Relaxed surfaces of La7Bi2Br6 (Fm-3m)

Miller indices refer to the conventional cell with roughly a = 12.7 Å. A slab's termination, or an adsorbate's site, needn't be the most stable one. Unless it was free, the lattice is the bulk crystal's, which may come from another functional.

A (100) slab (4 Bi, 12 Br and 14 La atoms), relaxed in r2SCAN with the first 15 atoms held:
30
Lattice="8.8923 0 0 0 8.8923 0 0 0 25.184" pbc="T T F"
La 0 0 11.076
La 4.446 0 11.076
Br 2.303 2.303 11.076
Br 6.59 2.303 11.076
La 0 4.446 11.076
Br 2.303 6.59 11.076
Br 6.59 6.59 11.076
Br 4.446 4.446 14.108
Bi 4.446 0 14.22
La 2.223 2.223 14.22
La 6.669 2.223 14.22
Bi 0 4.446 14.22
La 2.223 6.669 14.22
La 6.669 6.669 14.22
Br 0 0 14.332
Bi 4.446 0 7.463
Bi 0 4.446 7.463
Br 0 0 7.806
Br 4.446 4.446 8.124
La 2.138 2.138 8.164
La 6.755 2.138 8.164
La 2.138 6.755 8.164
La 6.755 6.755 8.164
La 4.446 4.446 17.048
La 4.446 0 17.237
La 0 4.446 17.237
Br 2.217 2.217 17.512
Br 6.675 2.217 17.512
Br 2.217 6.675 17.512
Br 6.675 6.675 17.512

A (111) slab (8 Bi, 24 Br and 28 La atoms), relaxed in r2SCAN with the first 22 atoms held:
60
Lattice="8.8923 0 0 0 15.4018 0 0 0 30.161" pbc="T T F"
Br 2.303 1.329 13.33
Br 6.59 1.329 13.33
Br 4.446 5.042 13.33
Bi 0 5.134 13.265
Br 2.144 9.03 13.33
Br 6.749 9.03 13.33
Br 0 12.743 13.33
Bi 4.446 12.835 13.265
La 0 2.567 15.08
La 2.223 6.417 15.08
La 6.669 6.417 15.08
La 4.446 10.268 15.08
La 2.223 14.118 15.08
La 6.669 14.118 15.08
Br 4.446 0.092 16.831
Br 2.303 3.805 16.831
Br 6.59 3.805 16.831
Br 0 7.793 16.831
Br 2.144 11.506 16.831
Br 6.749 11.506 16.831
Bi 0 0 16.896
Bi 4.446 7.701 16.896
La 1.925 1.114 8.382
La 8.832 13.187 8.394
La 6.396 8.853 8.459
Bi 0.244 10.121 9.167
Bi 4.518 2.59 9.324
Br 6.599 6.189 9.562
Br 2.521 13.911 9.605
Br 8.655 2.615 9.689
Br 4.299 10.337 9.79
Br 6.497 14.247 9.778
Br 2.279 6.443 9.927
La 4.265 0.111 11.437
La 2.19 3.697 11.369
La 8.665 7.742 11.362
La 6.798 11.464 11.367
La 0.18 15.319 11.414
La 6.526 3.888 11.476
La 4.639 7.691 11.531
La 2.045 11.581 11.456
La 0.193 5.144 18.63
La 6.492 1.254 18.705
La 2.08 8.947 18.685
La 8.711 12.724 18.724
La 4.626 12.918 18.747
La 2.351 1.37 18.794
La 4.219 5.092 18.799
La 6.636 9.138 18.792
Br 6.725 6.392 20.234
Br 8.745 2.498 20.371
Br 2.051 13.99 20.383
Br 4.209 10.22 20.472
Br 2.153 6.646 20.599
Br 6.967 14.326 20.556
Bi 0.072 10.245 20.837
Bi 4.69 2.714 20.994
La 1.95 3.982 21.702
La 6.372 11.721 21.779
La 4.386 15.05 21.767

A (311) slab (6 Bi, 18 Br and 21 La atoms), relaxed in r2SCAN with the first 23 atoms held:
45
Lattice="8.8923 0 0 -4.4461 14.7461 0 0 0 27.9968" pbc="T T F"
Bi 4.446 6.703 11.646
Br -2.303 14.004 11.612
Br 2.303 14.004 11.612
Br 0 6.655 11.747
La 0 1.341 12.593
La 4.446 1.341 12.593
La -2.223 8.714 12.593
La 2.223 8.714 12.593
Br 4.446 10.772 13.44
Bi 0 10.724 13.541
Br 2.144 3.423 13.575
Br 6.749 3.423 13.575
La 4.446 5.362 14.489
La -2.223 12.735 14.489
La 2.223 12.735 14.489
Bi 0 0 15.437
Br -2.144 7.301 15.403
Br 2.144 7.301 15.403
Br 0 14.698 15.539
La 2.223 2.011 16.385
La 6.669 2.011 16.385
La 0 9.384 16.385
La 4.446 9.384 16.385
Br 2.175 6.614 7.894
Br 6.717 6.614 7.894
La 4.446 8.312 9.07
La 0 8.366 9.317
Bi 0 2.648 9.683
Br -2.325 10.401 9.792
Br 2.325 10.401 9.792
Br 4.446 2.836 9.917
La 2.107 4.846 10.467
La 6.785 4.846 10.467
La 0 12.122 10.842
Br 0 4.13 17.182
Br -1.676 11.98 17.511
Br 1.676 11.98 17.511
Bi 4.446 3.82 17.824
La 4.446 12.914 18.006
La 2.258 6.181 18.118
La 6.634 6.181 18.118
Br 4.446 7.814 19.384
La -2.435 9.977 19.545
La 2.435 9.977 19.545
Bi 0 7.89 19.664

A (210) slab (8 Bi, 24 Br and 28 La atoms), relaxed in r2SCAN with the first 23 atoms held:
60
Lattice="12.5755 0 0 -6.2878 14.0599 0 0 0 26.9884" pbc="T T F"
La 0 1.406 12.038
Bi 3.144 1.406 12.038
La 6.288 1.406 12.038
Bi 9.432 1.406 12.038
Br 0 8.335 11.988
La -3.144 8.436 12.038
La 3.144 8.436 12.038
Br 6.288 8.536 12.088
Br 0 4.268 13.343
La 3.144 4.218 13.444
La 9.432 4.218 13.444
Br -3.256 11.248 13.444
La 0 11.248 13.444
Br 3.256 11.248 13.444
Br 6.288 4.168 13.544
La 3.144 0 14.85
La 9.432 0 14.85
Bi -3.144 7.03 14.85
La 0 7.03 14.85
Bi 3.144 7.03 14.85
La 6.288 7.03 14.85
Br 6.288 13.959 14.8
Br 6.288 0.1 14.9
Br 2.979 0.26 7.912
Br 9.596 0.26 7.912
La 6.288 13.986 8.631
Bi -3.126 9.696 8.946
Bi 3.126 9.696 8.946
Br 6.288 2.895 9.127
Br 0 3.024 9.263
La 3.213 2.915 9.425
La 9.363 2.915 9.425
La 6.288 10.183 9.438
La 0 10.03 9.578
La -3.323 12.586 10.547
La 3.323 12.586 10.547
Br 3.118 5.693 10.606
Br 9.458 5.693 10.606
Br 0 12.807 10.574
La 6.288 5.557 10.879
Br 6.288 12.49 11.329
Br 3.318 2.756 16.046
Br 9.257 2.756 16.046
La -3.043 9.997 16.084
La 3.043 9.997 16.084
Br 6.288 9.971 16.221
La 0 2.732 16.301
Br 0 9.75 16.343
La 0 12.668 17.407
La 3.076 5.304 17.468
La 9.5 5.304 17.468
Br 6.288 5.602 17.647
La 6.288 13.046 17.576
Br 0 5.609 17.768
Bi -3.14 12.472 18.102
Bi 3.14 12.472 18.102
La 2.977 1.509 18.672
La 9.599 1.509 18.672
Br 6.288 1.38 18.773
Br 0 1.638 19.331
